Relaxed structures: P6/mmm YSi2(10-10) on Ia-3 Mg3P2(110)

12 cells of YSi2(10-10) on 2 of Mg3P2(110), with [0001] along [001]; the film is strained by +4.0% and +0.4% in the plane and −2.6% along its normal. The learned potential PET-MAD placed the film on the substrate, for up to three pairs of terminations. DFT then relaxed up to 6 Å on each side of the interface, with the rest of the substrate held and the rest of the film rigid, and the same atoms of each slab alone.

The interface (120 Mg, 80 P, 96 Si and 48 Y atoms), relaxed in r2SCAN+rVV10:
344
Lattice="6.91 9.7722 0 -13.82 9.7722 0 0 0 48" pbc="T T F"
P -8.829 9.979 7.217
P 1.536 9.979 7.217
Mg 0.942 4.81 7.37
P -5.197 7.393 7.373
P 5.168 7.393 7.373
P -12.032 12.253 7.444
Mg -9.512 12.309 7.358
P -1.667 12.253 7.444
Mg 0.853 12.309 7.358
Mg -2.513 14.582 7.37
P -1.514 4.699 7.596
Mg -2.938 6.688 7.63
P -4.969 14.472 7.596
Mg -6.394 16.46 7.63
Mg -7.536 7.98 7.657
Mg 2.829 7.98 7.657
Mg -0.648 2.337 7.903
Mg -11.172 9.878 7.95
Mg -0.807 9.878 7.95
Mg -4.103 12.109 7.903
P -8.456 6.114 9.27
P 1.909 6.114 9.27
Mg -4.47 8.783 9.337
Mg 5.895 8.783 9.337
Mg -5.817 5.986 9.373
Mg -7.906 10.779 9.405
Mg 2.459 10.779 9.405
Mg -9.272 15.758 9.373
P -1.925 8.296 9.502
P -5.38 18.069 9.502
Mg -2.806 3.778 9.638
P -8.758 13.287 9.578
P 1.607 13.287 9.578
Mg -6.261 13.55 9.638
Mg 2.455 3.569 9.713
Mg -0.598 6.092 9.677
Mg -1 13.341 9.713
Mg -4.053 15.864 9.677
P -1.9 1.343 9.774
P -5.355 11.115 9.774
Mg -11.202 9.653 11.4
Mg -0.837 9.653 11.4
Mg -7.944 7.316 11.455
Mg 2.421 7.316 11.455
P -5.357 7.455 11.485
P 5.008 7.455 11.485
Mg -0.607 2.58 11.641
Mg -4.062 12.352 11.641
P -1.721 4.902 11.677
Mg -2.875 7.204 11.728
P -8.642 9.781 11.681
P 1.723 9.781 11.681
P -5.176 14.675 11.677
Mg -6.33 16.976 11.728
Mg -6.081 9.868 11.94
Mg 4.284 9.868 11.94
P -11.927 12.105 11.852
P -1.561 12.105 11.852
Mg -9.31 12.246 11.885
Mg 1.055 12.246 11.885
Mg -2.85 3.682 13.641
Mg -5.855 6.284 13.643
P -11.929 8.435 13.58
P -1.564 8.435 13.58
Mg -6.305 13.454 13.641
Mg -9.31 16.056 13.643
Mg -0.605 5.996 13.696
Mg -4.06 15.768 13.696
P -1.564 1.452 13.78
P -8.474 6.338 13.78
P 1.891 6.338 13.78
P -5.019 11.225 13.78
Mg 2.4 3.871 13.864
Mg -9.399 8.79 13.917
Mg 0.966 8.79 13.917
Mg -12.854 10.755 13.919
Mg -2.489 10.755 13.919
Mg -1.055 13.643 13.864
P -5.346 3.78 13.98
P -8.801 13.552 13.98
Mg -5.944 9.771 15.62
Mg 4.421 9.771 15.62
P -1.891 5.002 15.696
Mg -2.626 7.52 15.675
P -5.346 14.774 15.696
Mg -6.081 17.292 15.675
Mg -9.536 11.928 15.841
Mg 0.829 11.928 15.841
P 1.728 2.443 15.896
P -5.183 7.329 15.896
P 5.183 7.329 15.896
P -1.728 12.215 15.896
Mg -0.829 2.73 15.95
Mg -4.284 12.502 15.95
Mg -7.739 7.138 16.117
Mg 2.626 7.138 16.117
P -8.474 9.657 16.096
P 1.891 9.657 16.096
Mg -4.421 4.887 16.171
Mg -7.876 14.659 16.171
P -1.564 1.106 17.812
P -5.019 10.878 17.812
Mg 2.489 3.903 17.873
Mg -0.966 5.868 17.875
Mg -12.765 10.787 17.927
Mg -2.4 10.787 17.927
Mg -0.966 13.675 17.873
Mg -4.421 15.641 17.875
P -1.891 8.32 18.012
P -8.801 13.206 18.012
P 1.564 13.206 18.012
P -5.346 18.092 18.012
Mg -4.51 8.374 18.148
Mg 5.855 8.374 18.148
Mg -9.76 8.662 18.096
Mg 0.605 8.662 18.096
P -8.801 6.223 18.211
P 1.564 6.223 18.211
Mg -7.515 10.977 18.15
Mg 2.85 10.977 18.15
Mg -1.055 2.413 19.906
P 1.564 2.558 19.927
Mg -4.284 4.79 19.852
Mg -4.51 12.185 19.906
P -1.891 12.331 19.927
Mg -7.739 14.562 19.852
P -1.728 4.886 20.127
Mg -7.515 7.458 20.073
Mg 2.85 7.458 20.073
P -8.638 9.772 20.127
P 1.728 9.772 20.127
P -5.183 14.658 20.127
Mg -9.76 12.087 20.182
Mg 0.605 12.087 20.182
P -5.019 7.214 20.327
Mg -2.4 7.36 20.348
P -8.474 16.986 20.327
Mg -5.855 17.132 20.348
Mg 0.829 4.982 20.403
Mg -2.626 14.755 20.403
P -5.027 3.574 22.062
Mg 0.602 8.539 22.104
Mg -9.761 8.552 22.11
Mg -2.379 11.102 22.093
Mg -12.766 11.177 22.125
P -8.477 13.299 22.081
P -8.458 6.344 22.23
P 1.924 6.329 22.233
Mg -7.5 10.862 22.179
Mg 2.867 10.876 22.151
P -1.557 1.453 22.259
Mg -4.465 8.794 22.261
Mg 5.861 8.759 22.334
P -5.012 11.247 22.288
Mg -2.482 3.915 22.386
Mg -5.918 5.938 22.396
P -12.246 8.677 22.443
Mg -5.941 13.666 22.382
Mg -9.378 15.629 22.379
P -1.878 8.614 22.462
Mg -2.361 14.543 24.005
Mg 1.068 4.846 24.064
P 1.582 9.847 24.125
Mg 0.793 12.298 24.065
P -8.807 9.851 24.177
Mg -9.539 12.368 24.199
Mg -6.029 16.788 24.23
P -5.188 7.571 24.321
P -1.76 12.099 24.33
Mg -2.651 7.087 24.445
Mg 2.688 7.609 24.417
P -12.088 12.143 24.403
P -8.567 17.067 24.365
P -1.498 4.777 24.519
Mg -7.735 7.601 24.451
P -4.942 14.554 24.536
Mg -0.844 2.23 24.632
Mg -11.319 9.712 24.695
Mg -0.935 9.7 24.726
Mg -4.327 12.023 24.682
Mg -5.697 5.699 25.878
Mg -9.376 15.448 26.174
P -1.272 15.518 26.156
P 2.018 5.991 26.255
Mg 2.607 10.498 26.334
Mg -0.465 6.272 26.444
P 1.7 12.926 26.446
Mg -8.418 10.539 26.549
Mg -0.904 13.011 26.523
P -8.603 13.064 26.536
Mg -3.693 15.647 26.549
P -5.103 17.832 26.535
Mg -7.626 18.207 26.488
Mg -2.867 4.13 26.556
P -1.821 8.342 26.613
Mg -4.404 8.704 26.623
P 5.08 10.742 26.631
Mg -6.408 14.315 26.604
Mg 1.768 3.507 26.696
P -5.005 11.414 27.156
Si -4.023 6.323 27.802
Si -0.378 4.323 28.213
Si -12.372 9.595 28.209
Si -6.541 9.997 28.248
Si -10.111 12.252 28.173
Si -4.365 13.47 28.215
Si -7.96 16.152 28.324
Si -1.792 2.336 28.418
Si -5.577 4.536 28.403
Si -9.063 7.112 28.376
Si 2.267 8.741 28.352
Si -1.131 11.18 28.396
Y 2.848 5.985 29.319
Y -0.562 8.406 29.38
Y -7.353 13.024 29.416
Y -5.045 16.391 29.405
Y -6.294 7.305 29.508
Y 5.224 9.118 29.501
Y 1.704 11.535 29.499
Y -1.645 14.021 29.537
Y -9.579 9.751 29.621
Y -3.817 10.643 29.587
Y 0.919 2.299 29.658
Y -2.828 4.792 29.773
Si -3.38 7.653 29.822
Si 0.05 5.401 30.325
Si -12.564 9.259 30.516
Si -10.165 12.751 30.527
Si -4.557 13.518 30.549
Si 2.321 8.714 30.613
Si -6.646 10.139 30.614
Si -8.073 15.981 30.603
Si -2.179 2 30.686
Si -5.719 4.499 30.721
Si -9.167 6.967 30.665
Si -1.091 11.128 30.658
Si 1.786 4.254 31.638
Si -1.718 6.736 31.619
Si -4.859 8.838 31.635
Si -0.388 0.799 31.727
Si -7.424 5.801 31.742
Si 4.039 7.472 31.677
Si -10.849 8.21 31.743
Si 0.628 9.928 31.717
Si -8.437 11.456 31.666
Si -2.811 12.392 31.713
Si -6.288 14.764 31.659
Si -4.008 3.212 31.759
Y -1.088 3.787 32.855
Y -4.495 6.178 32.855
Y 1.15 7.069 32.852
Y -7.944 8.634 32.875
Y -2.243 9.503 32.905
Y 3.507 10.275 32.904
Y -11.423 11.099 32.852
Y -5.698 11.929 32.872
Y 0.036 12.748 32.919
Y -9.189 14.385 32.853
Y -3.442 15.175 32.884
Y -6.875 17.591 32.881
Si -0.571 0.949 34.014
Si -4.027 3.392 34.014
Si 1.732 4.206 34.014
Si -7.482 5.835 34.014
Si -1.723 6.649 34.014
Si 4.035 7.464 34.014
Si -10.937 8.278 34.014
Si -5.178 9.092 34.014
Si 0.58 9.907 34.014
Si -8.633 11.535 34.014
Si -2.875 12.35 34.014
Si -6.33 14.793 34.014
Si -2.301 2.169 35.107
Si -5.756 4.612 35.107
Si 0.002 5.427 35.107
Si -9.211 7.055 35.107
Si -3.453 7.87 35.107
Si 2.306 8.684 35.107
Si -12.666 9.498 35.107
Si -6.908 10.313 35.107
Si -1.15 11.127 35.107
Si -10.363 12.756 35.107
Si -4.604 13.57 35.107
Si -8.06 16.013 35.107
Y 0.575 2.579 36.232
Y -2.88 5.022 36.232
Y 2.879 5.837 36.232
Y -6.335 7.465 36.232
Y -0.576 8.28 36.232
Y 5.182 9.094 36.232
Y -9.79 9.908 36.232
Y -4.031 10.723 36.232
Y 1.727 11.537 36.232
Y -7.486 13.166 36.232
Y -1.728 13.98 36.232
Y -5.183 16.423 36.232
Si -2.302 2.169 37.425
Si -5.757 4.612 37.425
Si 0.001 5.426 37.425
Si -9.212 7.055 37.425
Si -3.454 7.87 37.425
Si 2.305 8.684 37.425
Si -12.667 9.498 37.425
Si -6.909 10.312 37.425
Si -1.15 11.127 37.425
Si -10.364 12.756 37.425
Si -4.605 13.57 37.425
Si -8.06 16.013 37.425
Si -0.568 0.953 38.555
Si -4.023 3.396 38.555
Si 1.736 4.21 38.555
Si -7.478 5.839 38.555
Si -1.72 6.653 38.555
Si 4.039 7.468 38.555
Si -10.933 8.282 38.555
Si -5.175 9.096 38.555
Si 0.584 9.911 38.555
Si -8.63 11.539 38.555
Si -2.871 12.354 38.555
Si -6.326 14.797 38.555
Y -1.155 3.804 39.777
Y -4.61 6.247 39.777
Y 1.148 7.061 39.777
Y -8.065 8.69 39.777
Y -2.307 9.504 39.777
Y 3.451 10.319 39.777
Y -11.52 11.133 39.777
Y -5.762 11.947 39.777
Y -0.004 12.761 39.777
Y -9.217 14.39 39.777
Y -3.459 15.205 39.777
Y -6.914 17.648 39.777
Si -0.586 0.955 40.83
Si -4.041 3.398 40.83
Si 1.717 4.212 40.83
Si -7.496 5.841 40.83
Si -1.738 6.655 40.83
Si 4.021 7.47 40.83
Si -10.951 8.284 40.83
Si -5.193 9.099 40.83
Si 0.565 9.913 40.83
Si -8.648 11.542 40.83
Si -2.889 12.356 40.83
Si -6.345 14.799 40.83

The strained slab of P6/mmm YSi2(10-10) alone (96 Si and 48 Y atoms), relaxed in r2SCAN+rVV10:
144
Lattice="6.91 9.7722 0 -13.82 9.7722 0 0 0 25.6" pbc="T T F"
Si -2.18 2.086 6.556
Si -5.635 4.53 6.555
Si 0.123 5.344 6.555
Si -9.09 6.972 6.555
Si -3.332 7.787 6.555
Si 2.427 8.601 6.555
Si -12.545 9.416 6.555
Si -6.787 10.23 6.555
Si -1.029 11.044 6.555
Si -10.242 12.673 6.555
Si -4.483 13.488 6.555
Si -7.939 15.93 6.555
Y 0.701 2.493 7.623
Y -2.754 4.936 7.623
Y 3.004 5.751 7.623
Y -6.209 7.379 7.623
Y -0.451 8.194 7.623
Y 5.308 9.008 7.623
Y -9.664 9.822 7.623
Y -3.906 10.637 7.623
Y 1.852 11.451 7.623
Y -7.361 13.08 7.623
Y -1.603 13.894 7.623
Y -5.058 16.337 7.623
Si -2.176 2.087 8.821
Si -5.631 4.53 8.821
Si 0.128 5.344 8.821
Si -9.086 6.973 8.821
Si -3.327 7.787 8.821
Si 2.431 8.601 8.821
Si -12.541 9.416 8.821
Si -6.782 10.23 8.821
Si -1.024 11.045 8.821
Si -10.237 12.673 8.821
Si -4.479 13.488 8.821
Si -7.934 15.931 8.821
Si -0.45 0.862 9.947
Si -3.905 3.305 9.947
Si 1.853 4.12 9.947
Si -7.36 5.748 9.947
Si -1.602 6.563 9.947
Si 4.156 7.377 9.947
Si -10.816 8.191 9.947
Si -5.057 9.006 9.947
Si 0.701 9.82 9.947
Si -8.512 11.449 9.947
Si -2.754 12.263 9.947
Si -6.209 14.706 9.947
Y -1.026 3.714 11.129
Y -4.481 6.157 11.129
Y 1.278 6.971 11.129
Y -7.936 8.6 11.129
Y -2.177 9.414 11.129
Y 3.581 10.229 11.129
Y -11.391 11.043 11.129
Y -5.633 11.858 11.129
Y 0.126 12.672 11.129
Y -9.087 14.3 11.129
Y -3.329 15.115 11.129
Y -6.784 17.558 11.129
Si -0.448 0.864 12.257
Si -3.903 3.307 12.257
Si 1.856 4.121 12.257
Si -7.358 5.75 12.257
Si -1.599 6.564 12.257
Si 4.159 7.379 12.257
Si -10.813 8.193 12.257
Si -5.054 9.008 12.257
Si 0.704 9.822 12.257
Si -8.509 11.45 12.257
Si -2.751 12.265 12.257
Si -6.206 14.708 12.257
Si -2.177 2.084 13.35
Si -5.632 4.527 13.35
Si 0.126 5.342 13.35
Si -9.087 6.97 13.35
Si -3.329 7.785 13.35
Si 2.429 8.599 13.35
Si -12.542 9.413 13.35
Si -6.784 10.228 13.35
Si -1.026 11.042 13.35
Si -10.239 12.671 13.35
Si -4.481 13.485 13.35
Si -7.936 15.928 13.35
Y 0.699 2.494 14.475
Y -2.756 4.937 14.475
Y 3.002 5.752 14.475
Y -6.211 7.38 14.475
Y -0.453 8.195 14.475
Y 5.306 9.009 14.475
Y -9.666 9.823 14.475
Y -3.908 10.638 14.475
Y 1.851 11.452 14.475
Y -7.363 13.081 14.475
Y -1.604 13.895 14.475
Y -5.059 16.338 14.475
Si -2.178 2.084 15.668
Si -5.633 4.527 15.668
Si 0.125 5.341 15.668
Si -9.088 6.97 15.668
Si -3.33 7.785 15.668
Si 2.429 8.599 15.668
Si -12.543 9.413 15.668
Si -6.785 10.228 15.668
Si -1.026 11.042 15.668
Si -10.24 12.671 15.668
Si -4.481 13.485 15.668
Si -7.937 15.928 15.668
Si -0.444 0.868 16.798
Si -3.899 3.311 16.798
Si 1.859 4.125 16.798
Si -7.354 5.754 16.798
Si -1.596 6.568 16.798
Si 4.163 7.383 16.798
Si -10.809 8.197 16.798
Si -5.051 9.011 16.798
Si 0.708 9.826 16.798
Si -8.506 11.454 16.798
Si -2.747 12.269 16.798
Si -6.202 14.712 16.798
Y -1.032 3.719 18.02
Y -4.487 6.162 18.02
Y 1.272 6.976 18.02
Y -7.942 8.605 18.02
Y -2.183 9.419 18.02
Y 3.575 10.234 18.02
Y -11.397 11.048 18.02
Y -5.638 11.862 18.02
Y 0.12 12.677 18.02
Y -9.093 14.305 18.02
Y -3.335 15.12 18.02
Y -6.79 17.563 18.02
Si -0.462 0.87 19.073
Si -3.917 3.313 19.073
Si 1.841 4.128 19.073
Si -7.372 5.756 19.073
Si -1.614 6.571 19.073
Si 4.144 7.385 19.073
Si -10.827 8.199 19.073
Si -5.069 9.014 19.073
Si 0.689 9.828 19.073
Si -8.524 11.457 19.073
Si -2.766 12.271 19.073
Si -6.221 14.714 19.073

The interface (120 Mg, 80 P, 96 Si and 48 Y atoms), relaxed in r2SCAN+rVV10:
344
Lattice="6.91 9.7722 0 -13.82 9.7722 0 0 0 48" pbc="T T F"
P -8.395 6.042 7.2
P 1.97 6.042 7.2
P -1.824 8.316 7.388
P -5.279 18.088 7.388
Mg -7.907 10.848 7.49
Mg 2.458 10.848 7.49
P -8.902 13.149 7.465
P 1.463 13.149 7.465
P -1.976 1.398 7.621
Mg -5.966 5.837 7.585
Mg -4.086 9.114 7.584
Mg 6.279 9.114 7.584
P -5.431 11.17 7.621
Mg -9.421 15.609 7.585
Mg -0.38 6.368 7.732
Mg -3.835 16.14 7.732
Mg -3.045 3.669 7.949
Mg 2.368 3.721 7.852
Mg -6.5 13.441 7.949
Mg -1.087 13.493 7.852
Mg -11.23 9.647 9.226
Mg -0.865 9.647 9.226
Mg -7.958 7.288 9.334
Mg 2.407 7.288 9.334
P -5.291 7.511 9.341
P 5.074 7.511 9.341
Mg -0.622 2.533 9.51
Mg -2.764 7.211 9.534
Mg -4.077 12.305 9.51
Mg -6.219 16.983 9.534
P -1.613 4.895 9.555
P -8.682 9.751 9.601
P 1.684 9.751 9.601
P -5.068 14.667 9.555
Mg -6.133 9.912 9.845
Mg 4.232 9.912 9.845
P -11.965 12.056 9.808
P -1.6 12.056 9.808
Mg -9.35 12.225 9.847
Mg 1.015 12.225 9.847
Mg -5.83 6.312 11.539
P -1.575 8.423 11.514
Mg -9.285 16.084 11.539
P -5.03 18.195 11.514
Mg -2.82 3.701 11.567
Mg -6.275 13.473 11.567
P -1.575 1.45 11.706
Mg -0.594 6.023 11.652
P -8.458 6.345 11.706
P 1.907 6.345 11.706
P -5.03 11.222 11.706
Mg -4.049 15.795 11.652
Mg 2.387 3.877 11.793
Mg -1.068 13.649 11.793
P -5.334 3.797 11.895
Mg -9.437 8.777 11.851
Mg 0.928 8.777 11.851
Mg -12.872 10.724 11.86
Mg -2.507 10.724 11.86
P -8.789 13.569 11.895
Mg -5.944 9.771 13.535
Mg 4.421 9.771 13.535
P -1.891 5.002 13.611
Mg -2.626 7.52 13.59
P -5.346 14.774 13.611
Mg -6.081 17.292 13.59
P 1.728 2.443 13.811
P -5.183 7.329 13.811
P 5.183 7.329 13.811
Mg -9.536 11.928 13.756
Mg 0.829 11.928 13.756
P -1.728 12.215 13.811
Mg -0.829 2.73 13.866
Mg -4.284 12.502 13.866
Mg -7.739 7.138 14.032
Mg 2.626 7.138 14.032
P -8.474 9.657 14.011
P 1.891 9.657 14.011
Mg -4.421 4.887 14.087
Mg -7.876 14.659 14.087
P -1.564 1.106 15.727
P -5.019 10.878 15.727
Mg 2.489 3.903 15.788
Mg -0.966 5.868 15.79
Mg -12.765 10.787 15.843
Mg -2.4 10.787 15.843
Mg -0.966 13.675 15.788
Mg -4.421 15.641 15.79
P -1.891 8.32 15.927
P -8.801 13.206 15.927
P 1.564 13.206 15.927
P -5.346 18.092 15.927
Mg -9.76 8.662 16.011
Mg 0.605 8.662 16.011
P -8.801 6.223 16.127
P 1.564 6.223 16.127
Mg -4.51 8.374 16.064
Mg 5.855 8.374 16.064
Mg -7.515 10.977 16.066
Mg 2.85 10.977 16.066
Mg -1.055 2.413 17.822
P 1.564 2.558 17.843
Mg -4.284 4.79 17.767
Mg -4.51 12.185 17.822
P -1.891 12.331 17.843
Mg -7.739 14.562 17.767
P -1.728 4.886 18.043
Mg -7.515 7.458 17.988
Mg 2.85 7.458 17.988
P -8.638 9.772 18.043
P 1.728 9.772 18.043
P -5.183 14.658 18.043
Mg -9.76 12.087 18.097
Mg 0.605 12.087 18.097
P -5.019 7.214 18.242
P -8.474 16.986 18.242
Mg 0.829 4.982 18.318
Mg -2.4 7.36 18.264
Mg -2.626 14.755 18.318
Mg -5.855 17.132 18.264
P -5.019 3.549 19.959
Mg -9.76 8.568 20.02
Mg 0.605 8.568 20.02
Mg -12.765 11.17 20.021
Mg -2.4 11.17 20.021
P -8.474 13.322 19.959
Mg -7.515 10.882 20.074
Mg 2.85 10.882 20.074
P -1.564 1.452 20.158
P -8.474 6.338 20.158
P 1.891 6.338 20.158
Mg -4.51 8.757 20.242
Mg 5.855 8.757 20.242
P -5.019 11.225 20.158
Mg -2.489 3.904 20.295
Mg -5.944 5.869 20.297
Mg -5.944 13.676 20.295
Mg -9.399 15.642 20.297
P -12.256 8.666 20.358
P -1.891 8.666 20.358
Mg 0.979 4.881 21.98
Mg -9.559 12.374 22.009
Mg 0.827 12.414 22.024
Mg -2.502 14.683 22.017
P -8.806 9.872 22.07
P 1.561 9.909 22.085
Mg -2.599 7.038 22.219
Mg -6.065 16.806 22.228
P -8.611 17.085 22.243
P 1.714 2.425 22.299
P -5.159 7.343 22.287
Mg -7.722 7.625 22.337
Mg 2.671 7.662 22.312
P -1.724 12.225 22.276
Mg -0.839 2.249 22.446
P -1.546 4.774 22.484
Mg -0.945 9.779 22.54
Mg -4.282 12.024 22.488
P -5.03 14.521 22.519
Mg -11.33 9.756 22.59
P 1.934 6.034 24.125
P -8.44 6.043 24.233
Mg -4.288 8.77 24.232
Mg -7.836 10.732 24.215
Mg 5.949 8.708 24.277
Mg 2.36 10.784 24.335
P -8.781 13.164 24.294
P 1.607 13.277 24.32
Mg -9.263 15.64 24.254
Mg -5.836 5.975 24.35
P -1.788 8.338 24.428
P 4.902 11.019 24.388
P -5.302 18.052 24.438
Mg 2.438 3.579 24.483
Mg -2.8 3.746 24.494
Mg -0.517 6.087 24.488
Mg -1.022 13.311 24.471
P -5.309 11.065 24.577
Mg -6.306 13.532 24.572
Mg -4.037 15.803 24.562
Mg -0.532 2.339 26.094
P 5 7.268 26.296
Mg -0.744 9.759 26.284
Mg 2.478 7.053 26.359
P -4.949 7.282 26.403
Mg -3.909 12.245 26.391
Mg -6.429 16.832 26.437
P -1.435 4.68 26.543
Mg -8.602 7.165 26.534
Mg -11.779 9.726 26.485
Mg -2.451 6.989 26.556
P 1.75 9.548 26.575
Mg -5.841 9.609 26.638
P -8.35 9.742 26.609
Mg 4.228 9.739 26.581
Mg -9.204 12.167 26.585
P -5.032 14.542 26.587
P -11.774 12.232 26.686
P -1.423 12.216 26.706
Mg 1.069 13.25 26.772
Si 6.415 9.98 27.832
Si -6.443 6.331 27.929
Si -4.548 16.276 28.089
Si -3.145 4.72 28.199
Si 2.091 11.243 28.183
Si -9.834 9.235 28.303
Si -1.408 13.929 28.262
Si 2.554 5.469 28.437
Si -0.832 8.123 28.392
Si -7.641 13.13 28.409
Si 0.616 2.192 28.493
Si -4.26 10.595 28.46
Y -0.216 5.284 29.365
Y -3.671 7.717 29.422
Y -8.412 15.842 29.368
Y 2.081 8.435 29.482
Y -7.121 10.261 29.533
Y -1.37 10.947 29.46
Y -4.857 13.425 29.463
Y -2.288 2.055 29.561
Y -10.529 12.618 29.573
Y -5.699 4.233 29.721
Y -9.153 6.697 29.666
Si 5.233 8.963 29.74
Y -12.497 9.185 29.691
Si -6.385 7.232 30.246
Si -2.945 4.913 30.527
Si 1.725 11.168 30.549
Si -5.388 16.176 30.458
Si -9.756 9.691 30.612
Si -1.822 13.663 30.572
Si 2.688 5.757 30.672
Si -0.821 8.152 30.656
Si -4.282 10.612 30.713
Si -7.725 13.043 30.663
Si 0.548 2.444 30.768
Si 3.543 9.958 31.625
Si -7.256 17.491 31.628
Si -1.282 3.712 31.72
Si -4.759 6.098 31.699
Si 0.886 6.883 31.709
Si -8.043 8.433 31.711
Si -2.551 9.357 31.715
Si -6.002 11.87 31.735
Si -0.093 12.414 31.714
Si -9.446 14.258 31.73
Si -3.669 14.971 31.697
Si -11.527 10.919 31.759
Y -0.696 0.742 32.839
Y -11.113 8.064 32.848
Y -4.139 3.189 32.857
Y 1.54 4.069 32.923
Y -7.624 5.613 32.851
Y -1.95 6.516 32.892
Y 3.811 7.297 32.92
Y -5.376 8.944 32.906
Y 0.386 9.727 32.894
Y -8.826 11.396 32.928
Y -3.097 12.201 32.903
Y -6.59 14.69 32.89
Si -1.378 3.672 34.024
Si -4.832 6.115 34.024
Si 0.926 6.93 34.024
Si -8.288 8.558 34.024
Si -2.529 9.373 34.024
Si 3.229 10.187 34.024
Si -11.742 11.001 34.024
Si -5.984 11.816 34.024
Si -0.226 12.63 34.024
Si -9.439 14.259 34.024
Si -3.681 15.073 34.024
Si -7.136 17.516 34.024
Si 0.348 2.449 35.116
Si -3.107 4.893 35.116
Si 2.651 5.707 35.116
Si -6.562 7.336 35.116
Si -0.804 8.15 35.116
Si 4.954 8.964 35.116
Si -10.017 9.779 35.116
Si -4.259 10.593 35.116
Si 1.499 11.407 35.116
Si -7.714 13.036 35.116
Si -1.956 13.85 35.116
Si -5.411 16.293 35.116
Y -2.534 2.045 36.242
Y -5.989 4.488 36.242
Y -0.231 5.302 36.242
Y -9.444 6.931 36.242
Y -3.686 7.746 36.242
Y 2.072 8.56 36.242
Y -12.899 9.374 36.242
Y -7.141 10.189 36.242
Y -1.383 11.003 36.242
Y -10.596 12.632 36.242
Y -4.838 13.446 36.242
Y -8.293 15.889 36.242
Si 0.347 2.449 37.434
Si -3.108 4.892 37.434
Si 2.65 5.707 37.434
Si -6.563 7.335 37.434
Si -0.805 8.15 37.434
Si 4.954 8.964 37.434
Si -10.018 9.778 37.434
Si -4.26 10.593 37.434
Si 1.499 11.407 37.434
Si -7.715 13.036 37.434
Si -1.956 13.85 37.434
Si -5.411 16.293 37.434
Si -1.374 3.676 38.564
Si -4.829 6.119 38.564
Si 0.93 6.934 38.564
Si -8.284 8.562 38.564
Si -2.526 9.377 38.564
Si 3.233 10.191 38.564
Si -11.739 11.005 38.564
Si -5.981 11.82 38.564
Si -0.222 12.634 38.564
Si -9.436 14.263 38.564
Si -3.677 15.077 38.564
Si -7.132 17.52 38.564
Y -0.81 0.827 39.787
Y -4.265 3.27 39.787
Y 1.494 4.084 39.787
Y -7.72 5.713 39.787
Y -1.961 6.527 39.787
Y 3.797 7.341 39.787
Y -11.175 8.156 39.787
Y -5.416 8.97 39.787
Y 0.342 9.784 39.787
Y -8.871 11.413 39.787
Y -3.113 12.227 39.787
Y -6.568 14.67 39.787
Si -1.392 3.678 40.839
Si -4.847 6.121 40.839
Si 0.911 6.936 40.839
Si -8.302 8.565 40.839
Si -2.544 9.379 40.839
Si 3.215 10.193 40.839
Si -11.757 11.008 40.839
Si -5.999 11.822 40.839
Si -0.241 12.636 40.839
Si -9.454 14.265 40.839
Si -3.696 15.079 40.839
Si -7.151 17.522 40.839
